Relaxed surfaces of Ni2SiO4 (Pnma)

Miller indices refer to the conventional cell with roughly a = 10.1 Å, b = 5.9 Å, c = 4.7 Å. A slab's termination, or an adsorbate's site, needn't be the most stable one. Unless it was free, the lattice is the bulk crystal's, which may come from another functional.

A (100) slab (32 Ni, 64 O and 16 Si atoms), relaxed in r2SCAN+U:
112
Lattice="5.9202 0 0 0 9.4704 0 0 0 33.7881" pbc="T T F"
Ni 1.48 0.207 7.364
Ni 1.48 4.942 7.363
O 3.117 1.015 7.621
O 5.764 1.015 7.621
O 3.117 5.75 7.621
O 5.764 5.75 7.621
Si 4.44 0.343 8.311
Si 4.44 5.078 8.311
O 4.44 3.484 8.415
O 4.44 8.219 8.415
O 1.48 3.665 8.774
O 1.48 8.4 8.775
Ni 2.996 2.377 9.278
Ni 5.885 2.377 9.278
Ni 2.996 7.112 9.278
Ni 5.885 7.112 9.278
O 4.44 1.056 9.828
O 4.44 5.792 9.828
O 1.48 1.255 10.227
O 1.48 5.99 10.227
Si 1.48 4.376 10.299
Si 1.48 9.112 10.299
O 0.175 3.656 10.971
O 2.785 3.656 10.971
O 0.175 8.392 10.971
O 2.785 8.392 10.971
Ni 4.44 4.708 11.574
Ni 4.44 9.444 11.575
Ni 1.48 2.314 12.068
Ni 1.48 7.049 12.067
O 3.139 1.292 12.708
O 5.741 1.292 12.708
O 3.139 6.027 12.708
O 5.741 6.027 12.708
Si 4.44 2.017 13.406
O 4.44 3.633 13.412
Si 4.44 6.752 13.406
O 4.44 8.368 13.412
O 1.48 3.389 13.801
O 1.48 8.124 13.801
Ni 2.961 4.728 14.358
Ni 5.919 4.728 14.358
Ni 2.961 9.463 14.358
Ni 5.919 9.463 14.358
O 4.44 1.334 14.918
O 4.44 6.069 14.918
O 1.48 1.093 15.306
Si 1.48 2.71 15.315
O 1.48 5.828 15.306
Si 1.48 7.445 15.315
O 0.178 3.433 16.013
O 2.782 3.433 16.013
O 0.178 8.168 16.013
O 2.782 8.168 16.013
Ni 4.44 2.399 16.656
Ni 4.44 7.134 16.656
Ni 1.48 0.033 17.13
Ni 1.48 4.769 17.13
O 3.138 1.065 17.777
O 5.742 1.065 17.777
O 3.138 5.8 17.777
O 5.742 5.8 17.777
Si 4.44 0.343 18.473
O 4.44 3.461 18.481
Si 4.44 5.078 18.474
O 4.44 8.196 18.481
O 1.48 3.703 18.869
O 1.48 8.438 18.869
Ni 0.001 2.362 19.428
Ni 2.959 2.362 19.428
Ni 0.001 7.098 19.428
Ni 2.959 7.098 19.428
O 4.44 1.023 19.987
O 4.44 5.758 19.987
O 1.48 1.267 20.375
Si 1.48 4.385 20.383
O 1.48 6.002 20.375
Si 1.48 9.12 20.383
O 0.179 3.66 21.082
O 2.781 3.66 21.082
O 0.179 8.396 21.082
O 2.781 8.396 21.082
Ni 4.44 4.686 21.719
Ni 4.44 9.422 21.719
Ni 1.48 2.34 22.211
Ni 1.48 7.075 22.211
O 3.135 1.293 22.82
O 5.745 1.293 22.82
O 3.135 6.028 22.821
O 5.745 6.028 22.821
Si 4.44 2.013 23.492
Si 4.44 6.748 23.492
O 4.44 3.626 23.56
O 4.44 8.361 23.56
O 1.48 3.428 23.958
O 1.48 8.163 23.959
Ni 0.035 0.012 24.51
Ni 2.925 0.012 24.51
Ni 0.035 4.747 24.51
Ni 2.925 4.747 24.51
O 4.44 1.301 25.015
O 4.44 6.036 25.016
O 1.48 1.12 25.372
O 1.48 5.855 25.372
Si 1.48 2.714 25.475
Si 1.48 7.449 25.476
O 0.157 3.386 26.166
O 2.803 3.386 26.166
O 0.157 8.12 26.166
O 2.804 8.12 26.166
Ni 4.44 2.58 26.426
Ni 4.44 7.314 26.427
